Relaxed structures: Cu3Hf on amorphous SiO2

The learned potential PET-MAD made the oxide and the electrode by melting and quenching. DFT then relaxed the atoms toward forces of 0.1 eV/Å.

A periodic stack of oxide and electrode (Cu63Hf21O68Si34), relaxed in r2SCAN:
186
Lattice="10.5 0 0 0 10.5 0 0 0 26.0342" pbc="T T T"
O 4.035 7.927 0.026
O 5.252 10.43 0.011
Si 2.44 7.584 0.103
O 2.007 6.02 0.24
O 8.465 3.677 0.352
O 6.586 8.183 0.403
O 9.008 9.228 0.52
Si 5.153 8.932 0.632
Si 3.056 2.848 0.826
O 6.66 1.864 1.113
O 1.862 8.626 1.198
Si 7.918 8.333 1.314
Si 8.057 2.595 1.518
O 2.459 1.593 1.634
O 9.246 1.497 1.72
O 8.553 6.905 1.799
O 3.647 3.927 1.878
O 4.892 9.12 2.222
O 7.429 8.935 2.739
Si 1.607 9.088 2.747
O 0.114 9.775 2.697
Si 9.936 0.734 3.001
O 7.742 3.273 2.984
Si 2.201 1.393 3.223
Si 8.738 6.616 3.381
Si 5.964 9.225 3.433
O 2.513 10.295 3.42
Si 3.804 3.903 3.489
O 1.94 7.698 3.515
O 0.644 1.665 3.557
O 9.667 5.274 3.723
O 5.344 3.708 3.913
O 3.041 2.544 4.019
O 3.293 5.348 3.992
O 6.2 0.186 4.058
O 8.814 0.637 4.119
Si 6.843 3.363 4.322
O 7.413 6.497 4.313
O 9.761 7.57 4.276
Si 2.521 6.639 4.603
O 5.491 8.301 4.624
Si 7.484 0.535 5.006
Si 10.243 6.159 5.006
O 6.988 2.078 5.363
O 1.262 5.987 5.394
O 7.305 4.321 5.559
O 3.328 7.463 5.693
Si 7.263 5.96 5.901
O 5.545 6.172 6.018
Si 4.891 7.773 6.061
O 9.261 5.934 6.266
O 7.805 10.246 6.329
Cu 9.726 3.123 7.298
Hf 7.085 2.961 7.499
Cu 3.154 4.264 7.622
Cu 9.296 0.709 7.695
Cu 1.158 1.933 7.778
Cu 6.764 10.438 7.944
Cu 5.187 8.566 8.149
Hf 5.76 5.981 8.195
Hf 8.862 5.537 8.256
Cu 4.29 0.485 8.515
Cu 0.984 4.366 8.64
Cu 4.797 3.104 8.875
Cu 1.523 7.262 8.934
Cu 7.45 8.083 9.049
Hf 1.169 10.255 9.416
Cu 2.555 2.59 9.512
Cu 6.457 1.522 9.748
Hf 9.623 2.495 9.725
Cu 3.455 8.747 9.768
Cu 8.405 10.367 9.837
Hf 3.322 5.318 9.999
Cu 9.85 8.251 10.005
Cu 5.943 9.681 10.184
Cu 0.091 5.835 10.255
Hf 6.604 4.085 10.444
Cu 8.04 6.328 10.537
Hf 3.904 0.735 11.002
Hf 5.462 7.246 11.163
Cu 1.213 1.691 11.272
Hf 1.646 7.747 11.472
Cu 7.891 1.835 11.639
Cu 7.859 8.538 11.566
Cu 3.612 3.287 11.734
Cu 8.999 4.442 11.694
Hf 9.873 10.326 11.994
Hf 1.171 4.32 12.112
Cu 9.738 6.995 12.254
Cu 5.699 2.289 12.498
Cu 1.965 10.229 12.53
Cu 5.47 4.83 12.629
Cu 3.334 5.919 12.623
Cu 9.915 2.468 12.869
Cu 7.487 6.201 12.89
Cu 3.865 8.712 12.91
Hf 6.2 10.089 12.981
Cu 1.857 2.09 13.574
Cu 3.962 0.917 13.673
Cu 0.579 8.438 13.81
Cu 8.239 1.01 13.894
Hf 7.548 3.687 14.037
Cu 9.777 5.184 13.978
Hf 8.515 8.395 14.231
Hf 4.029 3.568 14.439
Hf 5.37 6.963 14.423
Cu 0.053 0.44 14.494
Cu 1.782 4.934 14.561
Cu 2.576 7.217 14.572
Cu 6.046 1.565 14.875
Hf 2.437 9.821 15.124
Cu 7.842 6.131 15.386
Hf 0.182 2.976 15.52
Cu 6.437 9.146 15.678
Cu 2.657 1.771 15.98
Cu 5.878 4.722 16.029
Cu 4.695 0.276 16.243
Hf 0.18 6.392 16.178
Cu 0.009 9.087 16.189
Hf 8.413 0.37 16.327
Cu 3.677 6.033 16.419
Cu 8.677 4.3 16.524
Cu 4.315 8.395 16.487
Cu 7.077 2.64 16.684
Cu 4.674 2.734 16.825
Cu 2.393 4.047 16.81
Cu 8.371 8.162 16.906
Cu 0.637 0.785 16.991
Cu 6.206 6.939 16.969
Cu 2.063 8.03 17.082
Cu 2.855 10.237 17.664
Cu 9.368 2.341 17.759
Cu 0.19 4.358 17.934
Cu 8.777 6.113 18.024
Cu 1.842 6.004 18.241
Cu 10.479 7.868 18.368
O 3.479 9.894 19.803
O 4.836 4.699 19.942
O 8.049 0.475 20.038
O 3.523 2.219 19.974
O 5.129 7.473 20.076
O 10.134 9.19 20.279
O 6.025 2.395 20.482
Si 4.683 8.989 20.519
Si 3.113 0.801 20.636
Si 4.628 3.232 20.641
O 5.788 10.186 20.576
O 1.507 0.708 20.781
Si 6.72 0.997 20.853
Si 5.079 6.026 20.885
Si 8.777 9.862 20.979
Si 0.568 10.051 21.374
O 7.713 8.863 21.698
O 6.418 5.649 21.793
O 3.821 6.048 21.931
O 4.146 8.723 22.031
O 9.728 0.162 22.077
O 3.88 0.762 22.088
O 4.125 3.512 22.176
O 7.323 1.212 22.355
O 1.352 9.13 22.424
Si 4.275 9.984 23.041
Si 3.813 4.861 23.055
Si 7.079 8.776 23.222
Si 6.484 5.804 23.447
O 5.85 9.859 23.501
O 6.372 7.399 23.59
Si 7.733 1.735 23.833
O 8.691 3.039 23.789
O 2.422 4.87 23.875
O 5.12 5.11 24.018
Si 1.618 9.303 24.014
O 8.431 8.849 24.095
O 3.093 10.014 24.165
O 7.791 5.331 24.296
O 6.314 1.993 24.56
O 1.781 7.862 24.681
O 0.339 10.002 24.732
O 8.524 0.751 24.849
Si 8.864 4.234 24.887
O 10.394 4.831 24.92
Si 9.253 9.839 25.067
Si 1.508 4.843 25.236
Si 5.635 1.507 25.943
O 4.267 2.35 25.938
O 1.86 3.454 25.974

A periodic stack of oxide and electrode (Cu63Hf21O68Si34), relaxed in r2SCAN:
186
Lattice="10.5 0 0 0 10.5 0 0 0 26.9552" pbc="T T T"
O 0.846 6.187 0.183
O 2.293 3.997 0.647
O 4.983 9.083 0.82
Si 6.391 8.32 0.964
O 9.709 8.036 1.201
O 7.541 9.415 1.244
Si 3.916 10.206 1.273
Si 0.102 6.727 1.528
O 2.668 9.375 1.897
O 9.744 0.134 2.009
O 1.345 1.825 2.046
Si 8.948 9.226 2.017
Si 2.129 3.274 2.117
O 9.702 5.5 2.107
O 4.624 0.812 2.201
O 6.275 7.193 2.153
O 1.173 7.259 2.63
O 9.562 2.784 2.749
Si 10.432 1.392 2.765
O 3.556 3.068 2.826
O 3.74 7.12 2.854
Si 2.477 8.144 2.928
O 1.222 4.222 3.066
Si 10.097 4.289 3.136
Si 5.221 7.517 3.344
Si 4.36 1.801 3.465
O 8.613 8.725 3.511
O 5.368 9.144 3.667
O 5.7 2.323 4.186
O 0.157 0.875 4.299
O 2.422 8.851 4.381
O 3.361 0.964 4.463
O 9.608 4.679 4.596
O 5.458 7.175 4.947
Si 8.512 8.449 5.099
O 7.039 4.479 5.158
Si 2.993 10.107 5.241
Si 5.602 8.816 5.283
O 8.417 6.868 5.36
Si 6.355 3.015 5.556
Si 8.424 5.241 5.553
Si 0.077 0.144 5.745
O 7.133 9.139 5.717
O 9.811 9.203 5.719
O 7.662 2.084 5.99
O 4.36 9.587 6.014
O 1.67 10.401 6.206
O 5.269 3.077 6.69
O 9.836 1.043 6.856
O 8.856 4.915 7.064
Si 8.385 1.672 7.403
Cu 5.02 6.638 7.897
Cu 1.912 9.119 7.909
Cu 5.006 2.395 8.434
Cu 2.532 2.785 8.642
Cu 6.695 8.392 8.587
Hf 9.254 4.638 8.936
Cu 4.288 8.855 8.857
Cu 4.052 4.72 9.084
Cu 0.014 7.673 9.106
Cu 3.318 0.657 9.216
Hf 2.571 6.85 9.197
Cu 0.072 2.396 9.263
Cu 8.052 2.094 9.555
Cu 6.303 4.054 9.705
Cu 1.459 4.429 9.865
Hf 5.789 0.295 10.149
Cu 8.421 6.896 10.07
Hf 5.707 6.791 10.388
Hf 1.567 9.467 10.405
Cu 9.799 0.35 10.454
Cu 7.651 9.003 10.694
Cu 1.484 1.586 10.989
Hf 3.835 2.944 11.031
Cu 7.923 4.827 11.276
Cu 3.845 8.39 11.303
Hf 0.223 6.173 11.367
Cu 3.05 5.764 11.516
Cu 9.792 8.608 11.506
Cu 3.487 0.29 11.614
Cu 6.694 2.687 11.683
Cu 7.88 0.605 11.758
Hf 9.573 2.747 11.781
Cu 5.509 4.851 12.146
Cu 1.407 3.912 12.306
Cu 5.946 8.976 12.479
Cu 1.88 7.985 12.64
Cu 5.529 0.835 12.824
Hf 7.691 6.883 12.905
Hf 0.31 0.041 13.139
Cu 2.567 1.85 13.301
Cu 9.694 4.892 13.36
Cu 8.301 9.399 13.425
Cu 3.405 4.367 13.509
Cu 7.33 4.196 13.635
Hf 4.437 6.906 13.571
Cu 10.193 7.565 13.682
Cu 5.201 2.92 13.804
Hf 3.628 9.899 14.024
Hf 7.796 1.454 14.221
Cu 0.691 2.959 14.442
Hf 1.355 5.588 14.786
Cu 1.563 8.434 15.008
Cu 6.479 6.243 15.254
Cu 8.978 6.203 15.287
Hf 6.328 8.928 15.325
Cu 1.626 0.484 15.4
Cu 8.95 3.642 15.362
Cu 5.484 1.054 15.495
Cu 4.213 5.208 15.639
Cu 9.93 1.37 15.667
Hf 3.155 2.737 15.806
Hf 9.556 9.148 15.817
Hf 6.337 3.6 16.138
Hf 3.56 7.567 16.574
Cu 3.709 10.288 16.655
Cu 7.812 1.56 16.979
Cu 0.07 6.358 17.125
Cu 7.898 7.425 17.129
Hf 0.186 3.514 17.25
Cu 8.332 5.056 17.31
Cu 1.451 9.39 17.324
Cu 2.363 5.16 17.399
Cu 5.918 5.863 17.6
Cu 2.017 1.252 17.727
Cu 7.714 9.795 17.726
Cu 10.026 0.444 17.842
Cu 4.4 3.85 17.951
Cu 5.72 8.375 18.003
Hf 5.297 1.184 18.094
Cu 9.899 8.468 18.318
Cu 6.925 3.45 18.536
Cu 1.746 7.292 18.54
Cu 3.486 9.063 18.747
Cu 4.062 6.585 18.913
O 10.313 3.369 19.471
O 4.588 1.131 20.5
O 2.03 2.32 20.504
Si 0.433 2.246 20.616
O 8.068 4.447 20.645
O 10.408 0.725 20.725
Si 9.684 4.328 20.734
O 5.525 5.958 20.747
O 10.121 8.45 20.765
Si 3.515 2.329 21.085
O 10.292 5.786 21.112
O 4.172 3.769 21.187
Si 7.056 5.577 21.288
O 7.958 6.907 21.418
Si 9.562 7.154 21.604
Si 10.322 9.864 21.606
O 10.284 3.214 21.779
Si 4.546 0.408 22.043
Si 4.852 5.011 21.952
O 3.805 9.476 22.154
O 3.497 1.582 22.542
O 1.177 9.711 22.485
O 8.965 9.89 22.525
O 6.365 4.801 22.592
O 5.918 0.489 22.884
O 3.774 5.554 22.992
O 9.756 7.548 23.192
Si 2.547 9.233 23.203
O 2.476 7.688 23.673
Si 8.823 8.791 23.748
O 7.38 8.097 23.999
O 10.101 1.748 24.072
Si 3.45 6.521 24.259
Si 6.023 0.626 24.527
O 2.864 10.115 24.505
O 4.869 7.203 24.67
O 7.506 1.177 24.918
O 4.736 1.49 25.024
O 9.268 9.728 25.014
Si 9.11 0.872 25.09
Si 6.154 8.101 25.072
O 5.761 9.666 25.162
O 2.035 1.948 25.281
Si 3.249 0.895 25.419
Si 0.478 2.374 25.354
O 2.727 5.636 25.421
O 0.573 3.981 25.622
O 9.926 1.548 26.375
Si 1.629 4.946 26.445
O 6.679 7.581 26.505
O 3.311 0.448 26.944

A periodic stack of oxide and electrode (Cu63Hf21O68Si34), relaxed in r2SCAN:
186
Lattice="10.5 0 0 0 10.5 0 0 0 27.3912" pbc="T T T"
Si 0.913 9.882 0.047
O 0.135 2.492 0.12
Si 2.468 5.617 0.064
O 0.306 8.414 0.228
Si 10.256 6.934 0.522
O 0.95 5.839 0.604
O 3.277 4.701 1.157
O 5.849 8.519 1.193
Si 3.307 3.059 1.257
O 0.762 0.288 1.387
Si 0.531 1.896 1.589
O 9.366 7.049 1.843
O 4.525 2.359 2.044
O 1.934 2.592 1.995
O 6.385 0.408 2.298
Si 6.254 9.286 2.568
O 9.855 2.185 2.669
Si 5.601 1.648 3.028
O 7.701 8.712 3.112
Si 8.88 7.578 3.282
O 6.481 2.907 3.571
O 4.954 9.037 3.55
O 8.217 6.302 4.008
O 2.565 0.125 4.075
O 10.247 7.931 4.141
Si 9.739 2.551 4.259
O 4.997 0.913 4.351
O 9.85 4.169 4.415
Si 4.075 10.061 4.484
O 4.077 4.87 4.764
O 0.493 1.778 4.894
O 8.345 2.139 5.046
Si 7.001 3.116 5.111
Si 8.907 5.318 5.088
Si 1.956 1.193 5.177
O 3.035 2.397 5.209
O 1.795 6.214 5.179
Si 0.537 7.253 5.437
Si 4.081 3.5 5.697
O 7.608 4.525 5.677
Si 3.18 5.718 5.88
O 3.782 9.426 5.939
O 5.608 2.979 5.995
O 9.848 6.259 6.048
O 1.184 8.442 6.308
O 1.835 0.46 6.625
O 3.852 6.844 6.78
O 3.235 4.322 6.878
Si 2.418 9.406 6.965
Cu 7.013 4.663 8.648
Cu 1.111 1.718 8.717
Hf 4.112 7.118 8.737
Cu 3.472 3.484 8.785
Cu 3.652 0.954 8.914
Cu 8.148 2.366 8.868
Cu 1.349 6.878 9.063
Cu 9.283 4.579 9.158
Cu 9.112 7.053 9.192
Cu 7.376 9.439 9.202
Cu 1.094 4.081 9.3
Cu 2.689 9.191 9.257
Cu 9.492 0.156 9.532
Cu 6.668 7.109 9.518
Cu 5.142 5.127 9.97
Hf 5.745 2.47 10.078
Cu 0.222 8.569 10.309
Cu 2.768 5.323 10.402
Hf 5.048 9.688 10.54
Cu 1.162 0.205 10.572
Hf 9.872 2.527 10.786
Cu 7.646 0.867 10.863
Hf 2.693 2.223 10.967
Hf 0.102 5.882 11.11
Hf 7.549 5.142 11.292
Hf 8.346 8.327 11.44
Cu 5.423 7.017 11.714
Hf 2.725 7.699 11.658
Cu 9.846 10.497 12.14
Hf 4.375 4.386 12.319
Cu 4.861 1.283 12.468
Cu 6.868 2.905 12.535
Cu 1.581 4.156 12.488
Cu 2.483 10.442 12.51
Cu 6.822 10.145 12.642
Cu 0.401 8.395 12.844
Cu 0.628 1.936 12.939
Cu 4.564 9.152 13.037
Cu 9.54 3.905 13.053
Cu 2.86 2.325 13.739
Cu 1.555 6.236 13.763
Hf 9.326 6.398 13.785
Cu 6.336 5.111 13.889
Cu 4.145 6.66 13.909
Hf 8.458 1.417 14.003
Hf 6.574 7.754 14.05
Cu 8.829 9.179 14.084
Cu 2.447 8.554 14.232
Cu 3.659 0.206 14.661
Cu 3.271 4.569 14.701
Hf 0.779 0.153 14.789
Cu 6.122 10.449 14.839
Hf 5.272 2.63 14.927
Hf 0.72 3.655 15.183
Cu 0.301 8.117 15.365
Cu 4.501 8.512 15.534
Hf 8.111 4.109 15.592
Cu 8.4 7.413 16.086
Cu 2.617 1.672 16.216
Cu 10.345 5.928 16.298
Hf 2.548 6.705 16.307
Cu 7.137 1.396 16.509
Cu 9.573 1.89 16.477
Hf 5.713 5.909 16.529
Cu 8.94 9.946 16.469
Cu 6.592 8.981 16.674
Cu 2.376 9.37 16.732
Cu 3.174 3.958 16.993
Hf 4.678 0.31 17.112
Cu 0.612 0.314 17.455
Cu 5.334 2.959 17.48
Cu 9.866 4.073 17.679
Cu 1.217 2.709 17.756
Hf 0.07 8.123 17.941
Cu 4.459 8.186 17.89
Cu 7.712 3.191 18.009
Cu 8.16 5.788 17.954
Cu 1.396 5.351 18.228
Cu 8.037 8.272 18.35
Cu 3.965 5.695 18.523
Cu 2.445 7.545 18.798
Cu 6.122 4.718 18.878
Cu 6.146 7.041 19.052
Cu 6.08 9.536 19.064
O 7.51 1.646 20.184
O 9.898 2.848 20.424
O 10.056 0.18 20.664
Si 9.079 1.488 20.782
O 0.062 8.031 20.814
O 0.565 5.261 21.031
Si 10.297 3.912 21.571
O 5.967 0.136 21.669
Si 0.593 6.742 21.725
Si 10.312 9.427 21.692
Si 6.892 1.485 21.751
O 8.451 1.462 22.303
O 2.06 7.146 22.302
O 8.988 4.433 22.408
O 8.949 9.27 22.54
O 0.693 3.059 22.632
O 3.869 9.061 22.577
O 1.164 9.554 22.623
O 6.077 2.489 22.749
Si 5.223 9.872 22.929
O 10.054 6.712 22.979
Si 2.402 8.548 23.078
O 6.425 8.909 23.486
Si 9.349 5.416 23.662
Si 7.992 9.28 23.834
O 4.763 0.571 23.935
Si 5.348 2.082 24.169
Si 0.49 3.166 24.242
O 7.939 0.234 24.519
O 0.023 4.697 24.533
O 4.272 3.196 24.603
O 8.06 5.791 24.553
O 2.458 8.316 24.69
O 9.84 2.252 24.895
O 1.825 2.644 24.948
O 8.607 8.283 24.93
O 6.296 1.957 25.474
Si 3.08 3.306 25.696
Si 8.151 6.947 25.703
Si 7.297 0.771 25.906
O 2.651 4.825 26.043
O 4.676 8.694 26.077
Si 3.106 8.419 26.189
O 0.131 0.157 26.252
Si 9.905 1.601 26.366
O 6.787 7.272 26.486
O 9.298 6.468 26.708
O 6.733 10.002 26.693
O 8.392 1.422 26.877
Si 6.003 8.606 26.983
O 2.448 9.666 26.983
O 3.389 2.54 27.094
O 3.005 7.097 27.117

A periodic stack of oxide and electrode (Cu63Hf21O68Si34), relaxed in r2SCAN:
186
Lattice="10.5 0 0 0 10.5 0 0 0 26.5207" pbc="T T T"
Si 2.54 1.944 0.019
Si 8.478 3.695 0.205
O 4.597 8.453 0.234
O 7.19 4.665 0.289
O 1.13 2.406 0.682
O 9.806 4.374 0.824
Si 5.708 5.075 0.792
O 9.37 8.68 0.96
O 3.692 1.903 1.119
O 8.244 2.341 1.063
O 1.829 4.868 1.312
Si 0.659 3.755 1.447
O 5.67 6.482 1.609
Si 4.58 7.684 1.681
O 5.181 3.938 1.796
O 3.101 7.094 1.929
O 6.061 1.449 2.109
Si 4.774 2.431 2.182
O 0.471 6.923 2.238
Si 1.889 6.136 2.325
Si 10.207 8.344 2.293
Si 7.571 1.901 2.463
O 0.855 9.443 2.562
O 4.88 8.694 2.898
O 0.46 3.497 3.043
O 8.457 0.753 3.198
O 2.135 0.958 3.514
O 7.459 3.141 3.532
O 9.127 8.459 3.5
O 4.212 2.468 3.695
O 2.053 5.471 3.806
O 8.497 5.924 3.754
Si 1.311 10.142 3.938
Si 1.183 4.194 4.335
Si 8.241 7.439 4.357
Si 5.451 8.877 4.402
O 6.725 7.89 4.537
Si 3.005 1.843 4.562
O 5.859 10.427 4.61
Si 9.081 0.68 4.714
O 0.025 0.067 4.801
O 2.137 9.211 4.95
Si 7.736 3.018 5.13
O 2.089 3.091 5.096
Si 9.068 5.455 5.235
O 9.152 2.215 5.269
O 0.03 4.8 5.307
O 4.431 8.622 5.644
O 3.46 0.825 5.749
O 6.593 2.129 5.846
O 7.946 4.448 5.838
O 8.923 6.994 5.82
O 8.101 10.415 5.757
Si 6.577 0.494 5.958
Si 3.19 9.668 6.165
O 5.94 0.044 7.349
Cu 9.84 2.017 8.011
Cu 3.478 4.74 8.047
Cu 3.38 2.033 8.172
Cu 5.814 5.868 8.223
Cu 0.265 6.634 8.226
Cu 9.432 4.412 8.373
Cu 8.197 6.622 8.434
Hf 3.785 7.555 8.426
Cu 7.532 2.632 8.534
Cu 2.875 10.101 8.459
Cu 6.613 8.658 8.622
Cu 5.294 3.444 8.937
Hf 5.618 0.749 9.241
Cu 0.556 0.447 9.334
Hf 1.499 3.423 9.286
Cu 8.355 0.516 9.427
Hf 9.475 8.668 9.55
Cu 7.348 4.661 9.74
Cu 1.995 6.002 9.687
Cu 1.581 8.488 9.738
Cu 4.315 5.196 10.256
Cu 4.524 9.173 10.302
Hf 9.314 2.697 10.469
Hf 9.998 5.723 10.567
Hf 6.341 7.052 10.552
Cu 3.62 2.558 10.684
Cu 7.118 9.58 10.963
Hf 2.439 0.243 11.12
Cu 3.415 7.246 11.248
Cu 9.828 10.428 11.557
Hf 5.893 3.413 11.701
Cu 7.577 1.321 11.796
Cu 8.792 7.803 11.907
Cu 5.152 0.653 11.983
Cu 7.787 5.351 12.01
Hf 2.363 4.718 12.118
Hf 0.953 7.975 12.297
Cu 5.023 5.817 12.631
Hf 0.465 2.132 12.993
Hf 4.899 8.631 12.989
Cu 8.475 3.289 13.052
Cu 3.422 1.939 13.155
Cu 7.15 7.189 13.493
Hf 10.036 5.533 13.579
Cu 2.663 9.868 13.639
Hf 7.862 9.884 13.56
Cu 3.012 6.846 13.78
Cu 6.371 2.164 13.984
Cu 0.13 10.122 13.988
Cu 6.869 4.772 14.222
Cu 5.045 0.291 14.545
Cu 9.429 7.954 14.467
Cu 8.707 1.537 14.644
Hf 4.337 4.079 14.613
Cu 1.864 3.155 14.763
Cu 5.256 6.629 14.952
Cu 1.62 5.385 15.127
Cu 9.633 3.756 15.358
Cu 6.4 8.839 15.447
Hf 1.375 8.142 15.512
Cu 0.32 1.454 15.626
Cu 3.913 8.653 15.577
Hf 2.842 0.947 15.828
Cu 7.034 0.633 16.138
Cu 7.316 3.234 16.056
Hf 7.725 6.591 16.105
Cu 5.166 2.152 16.447
Cu 3.37 6.192 16.427
Cu 10.344 6.119 16.501
Hf 9.28 9.781 16.482
Cu 5.668 4.86 16.828
Cu 3.386 3.688 16.996
Cu 5.03 10.197 17.136
Cu 9.071 1.999 17.184
Hf 0.858 3.473 17.276
Cu 5.24 7.424 17.291
Cu 8.728 4.587 17.602
Cu 2.764 9.476 17.621
Cu 0.874 0.607 17.791
Cu 7.17 8.759 17.806
Cu 0.567 8.593 18.034
Cu 9.092 7.273 18.237
Cu 3.261 1.494 18.253
Cu 6.962 6.216 18.527
O 5.991 3.788 19.547
O 3.657 2.039 20.437
O 8.546 2.896 20.498
O 0.867 3.095 20.532
Si 4.786 3.298 20.591
Si 7.154 3.729 20.767
O 3.494 4.325 20.846
Si 2.441 3.055 21.06
O 10.244 0.835 21.202
Si 9.964 2.437 21.202
O 1.099 8.948 21.236
O 7.531 5.224 21.298
O 9.632 6.838 21.375
O 5.968 3.07 21.752
Si 0.197 7.838 22.077
Si 0.396 10.186 22.127
Si 8.421 6.173 22.264
O 2.279 2.741 22.636
O 9.73 2.836 22.741
O 9.877 9.085 22.817
O 7.602 7.39 22.957
O 1.061 6.946 23.121
O 1.275 0.315 23.345
O 9.06 5.28 23.446
O 3.351 4.802 23.73
Si 2.285 3.616 23.992
Si 9.719 3.897 23.955
O 0.775 4.108 24.336
Si 7.256 8.205 24.312
O 5.888 9.147 24.278
O 4.264 7.148 24.382
Si 1.322 7.306 24.693
O 2.092 8.729 24.713
Si 1.49 10.212 24.855
Si 3.664 5.782 24.966
O 8.369 9.09 25.023
O 8.831 3.34 25.178
O 2.88 2.924 25.307
Si 5.206 8.065 25.309
O 10.402 7.48 25.436
O 2.192 6.227 25.507
O 6.62 7.205 25.458
O 0.087 10.146 25.647
O 2.481 0.514 25.81
Si 9.668 8.851 25.912
O 4.636 5.176 26.091

A periodic stack of oxide and electrode (Cu63Hf21O68Si34), relaxed in r2SCAN:
186
Lattice="10.5 0 0 0 10.5 0 0 0 27.0218" pbc="T T T"
O 6.522 4.557 0.054
Si 1.59 6.108 0.323
O 2.165 1.866 0.531
Si 1.229 3.205 0.696
O 5.499 8.044 0.731
O 8.026 9.918 0.721
O 1.663 9.807 1.004
O 1.774 4.672 1.067
O 1.18 7.224 1.431
Si 6.441 5.217 1.515
O 7.686 6.328 1.672
O 4.947 5.8 1.797
O 0.12 2.941 1.862
Si 4.793 7.419 2.032
Si 1.82 8.578 2.055
O 3.361 8.126 2.286
Si 8.254 10.231 2.267
O 7.171 0.969 2.441
O 9.774 0.224 2.572
O 7.037 4.387 2.833
O 9.693 5.09 3.138
Si 8.165 5.599 3.081
Si 10.436 3.663 3.303
O 7.989 8.981 3.289
O 5.637 7.708 3.35
O 1.099 9.098 3.438
Si 0.335 0.008 3.794
Si 6.372 1.156 3.8
O 1.528 1.129 3.996
O 1.399 3.741 4.049
O 4.991 1.945 4.124
Si 6.993 7.985 4.151
O 9.514 2.756 4.272
O 7.858 6.603 4.308
O 5.994 10.159 4.295
O 7.416 1.699 4.909
Si 1.722 2.439 4.976
O 9.922 0.262 5.156
Si 9.661 1.831 5.614
Si 4.515 1.744 5.7
O 6.439 8.274 5.712
O 3.119 2.499 5.763
Si 5.843 9.778 5.879
O 4.42 0.122 6.133
O 0.614 2.361 6.181
Si 7.14 1.641 6.523
O 5.691 2.378 6.677
O 6.914 0.057 6.849
O 8.653 2.093 6.905
Cu 1.36 6.496 7.133
Cu 0.655 4.257 7.539
Cu 6.683 6.699 8.35
Cu 3.306 9.758 8.31
Cu 2.834 4.593 8.538
Cu 3.11 7.252 8.534
Cu 0.981 8.509 8.666
Cu 9.424 9.87 8.728
Cu 7.142 9.049 8.991
Cu 3.233 1.711 9.104
Cu 9.312 3.844 9.087
Cu 9.006 7.425 9.18
Cu 1.202 0.334 9.463
Cu 1.085 2.827 9.48
Cu 4.95 5.332 9.508
Hf 0.782 5.976 9.582
Cu 5.105 8.005 9.698
Cu 5.255 0.144 9.756
Cu 5.253 2.855 10.037
Cu 9.687 1.403 10.127
Hf 7.432 5.34 10.473
Cu 7.663 2.649 10.57
Cu 7.632 0.112 10.66
Cu 3.333 6.511 10.788
Hf 2.848 9.206 10.768
Hf 2.839 3.875 11.136
Hf 10.029 9.145 11.1
Cu 7.44 7.989 11.21
Cu 3.762 1.284 11.295
Hf 10.139 3.818 11.59
Cu 9.38 6.532 11.681
Cu 5.442 9.328 11.83
Cu 5.434 6.765 11.887
Cu 5.571 4.233 12.015
Hf 1.236 1.153 12.137
Cu 8.965 1.209 12.407
Hf 6.068 1.456 12.405
Hf 1.4 6.583 12.496
Cu 7.814 3.598 12.899
Cu 3.624 8 13.101
Cu 7.739 9.646 13.059
Cu 3.796 5.441 13.173
Cu 1.402 9.21 13.315
Cu 3.598 0.137 13.366
Cu 3.788 2.742 13.424
Cu 1.588 3.974 13.519
Hf 7.351 6.394 13.673
Cu 9.78 7.861 13.726
Cu 9.869 5.284 13.861
Cu 10.092 2.546 14.019
Cu 5.568 9.322 14.265
Cu 7.779 1.476 14.5
Cu 5.694 3.991 14.487
Hf 9.915 10.295 14.79
Cu 4.838 6.924 14.927
Hf 1.935 1.766 15.145
Cu 1.55 6.939 15.117
Cu 7.831 8.616 15.275
Hf 5.289 1.283 15.455
Hf 8.259 3.858 15.494
Hf 2.971 9.246 15.542
Hf 3.212 4.712 15.638
Cu 0.465 4.123 15.802
Hf 9.469 6.7 16.169
Cu 9.875 1.85 16.503
Cu 7.658 0.318 16.626
Hf 6.147 5.481 16.802
Hf 5.724 8.753 16.896
Cu 3.48 7.184 17.102
Cu 1.052 0.112 17.163
Cu 3.348 0.893 17.184
Cu 6.923 2.635 17.32
Cu 4.499 3.057 17.3
Cu 1.172 8.212 17.299
Cu 9.397 9.166 17.259
Cu 1.426 5.741 17.377
Cu 8.466 4.831 17.873
Hf 1.696 3.024 18.014
Cu 5.555 0.663 18.07
Cu 7.663 7.372 18.163
Cu 3.753 5.122 18.259
Hf 3.322 9.338 18.723
Cu 5.258 7.057 18.875
Cu 6.204 9.213 19.347
Si 0.396 4.792 19.732
O 9.157 5.123 19.702
O 2.187 2.506 19.868
O 1.28 6.208 20.085
O 2.979 0.357 21.165
O 2.818 8.2 21.232
Si 2.091 1.803 21.279
O 0.032 4.195 21.335
Si 9.02 4.838 21.331
Si 2.164 6.629 21.371
O 0.579 1.11 21.466
O 10.051 8.718 21.609
O 3.285 5.475 21.677
O 7.762 4.004 21.922
O 8.993 6.305 22.004
Si 10.482 10.228 22.143
Si 2.755 9.584 22.169
O 2.707 2.893 22.41
Si 10.093 7.354 22.538
O 1.105 6.755 22.579
O 5.188 3.758 22.681
Si 3.62 4.253 22.737
O 9.069 0.156 22.775
O 1.33 9.752 22.953
Si 6.747 3.475 23.094
O 7.124 1.894 23.363
O 3.792 9.739 23.388
Si 8.433 1.094 23.904
O 9.729 7.511 24.097
O 3.382 5.064 24.182
O 9.622 2.138 24.319
O 7.016 4.218 24.501
O 2.768 7.786 24.655
Si 3.258 9.343 24.882
Si 3.542 6.403 25.112
O 8.191 0.175 25.221
O 5.107 6.822 25.309
Si 9.67 6.957 25.612
O 2.211 10.391 25.568
O 7.046 8.472 25.704
O 8.54 5.809 25.836
O 4.559 9.372 25.822
Si 9.892 2.357 25.895
Si 7.692 4.433 25.947
O 0.579 3.394 26.233
O 0.517 6.247 26.152
Si 5.557 8.145 26.152
Si 8.241 9.408 26.245
O 8.539 3.107 26.42
O 9.493 8.384 26.378
O 10.463 0.944 26.564
O 3.036 6.236 26.641
Si 1.515 0.48 26.924
